Relaxed crystal structures

Sr2FeO2(BO3) (P-421m), relaxed in r2SCAN+U:
{"group": "P-42_1m", "cell": {"a": 5.555, "c": 7.344}, "sites": [["Sr", "4d", 0, 0, 0.2546], ["Fe", "2c", 0, 0.5, 0.0295], ["B", "2c", 0, 0.5, 0.4809], ["O", "2c", 0, 0.5, 0.2884], ["O", "4e", 0.154, 0.654, 0.5655], ["O", "4e", 0.2609, 0.7609, 0.0244]]}

Sr9FeO10 (P21/m), relaxed in r2SCAN+U:
{"group": "P2_1/m", "cell": {"a": 6.281, "b": 3.663, "c": 29.612, "beta": 94.3}, "sites": [["Sr", "2e", 0.0127, 0.25, 0.2978], ["Sr", "2e", 0.1184, 0.25, 0.601], ["Sr", "2e", 0.2253, 0.25, 0.8996], ["Sr", "2e", 0.2779, 0.25, 0.0918], ["Sr", "2e", 0.3812, 0.25, 0.399], ["Sr", "2e", 0.4871, 0.25, 0.7016], ["Sr", "2e", 0.6417, 0.25, 0.1975], ["Sr", "2e", 0.7499, 0.25, 0.5], ["Sr", "2e", 0.853, 0.25, 0.8032], ["Fe", "2e", 0.8206, 0.25, 0.0123], ["O", "2e", 0.0661, 0.25, 0.4496], ["O", "2e", 0.1748, 0.25, 0.753], ["O", "2e", 0.3317, 0.25, 0.2482], ["O", "2e", 0.4347, 0.25, 0.5506], ["O", "2e", 0.549, 0.25, 0.855], ["O", "2e", 0.6189, 0.25, 0.0545], ["O", "2e", 0.6981, 0.25, 0.3487], ["O", "2e", 0.8039, 0.25, 0.6516], ["O", "2e", 0.9438, 0.25, 0.956], ["O", "2e", 0.968, 0.25, 0.1482]]}

Ba9FeO10 (P-3m1), relaxed in r2SCAN+U:
{"group": "P-3m1", "cell": {"a": 3.937, "c": 31.863}, "sites": [["Ba", "1a", 0, 0, 0], ["Ba", "2c", 0, 0, 0.3002], ["Ba", "2d", "1/3", "2/3", 0.1001], ["Ba", "2d", "1/3", "2/3", 0.4005], ["Ba", "2d", "1/3", "2/3", 0.7998], ["Fe", "1b", 0, 0, 0.5], ["O", "2c", 0, 0, 0.1501], ["O", "2c", 0, 0, 0.4441], ["O", "2d", "1/3", "2/3", 0.2502], ["O", "2d", "1/3", "2/3", 0.6497], ["O", "2d", "1/3", "2/3", 0.95]]}

Ag3FeO4 (C2/m), relaxed in r2SCAN+U:
{"group": "C2/m", "cell": {"a": 5.462, "b": 3.038, "c": 12.396, "beta": 93.22}, "sites": [["Fe", "2a", 0, 0, 0], ["Ag", "2c", 0, 0, 0.5], ["Ag", "4i", 0.6058, 0, 0.2461], ["O", "4i", 0.6789, 0, 0.0809], ["O", "4i", 0.4392, 0, 0.3932]]}

Ag9FeO10 (C2/m), relaxed in r2SCAN+U:
{"group": "C2/m", "cell": {"a": 5.749, "b": 3.052, "c": 29.783, "beta": 86.32}, "sites": [["Fe", "2a", 0, 0, 0], ["Ag", "2c", 0, 0, 0.5], ["Ag", "4i", 0.4032, 0, 0.1005], ["Ag", "4i", -0.0012, 0, 0.2045], ["Ag", "4i", 0.6638, 0, 0.303], ["Ag", "4i", 0.331, 0, 0.4015], ["O", "4i", 0.3236, 0, 0.0326], ["O", "4i", 0.5708, 0, 0.1605], ["O", "4i", 0.4302, 0, 0.2495], ["O", "4i", 0.8981, 0, 0.3562], ["O", "4i", 0.7642, 0, 0.447]]}
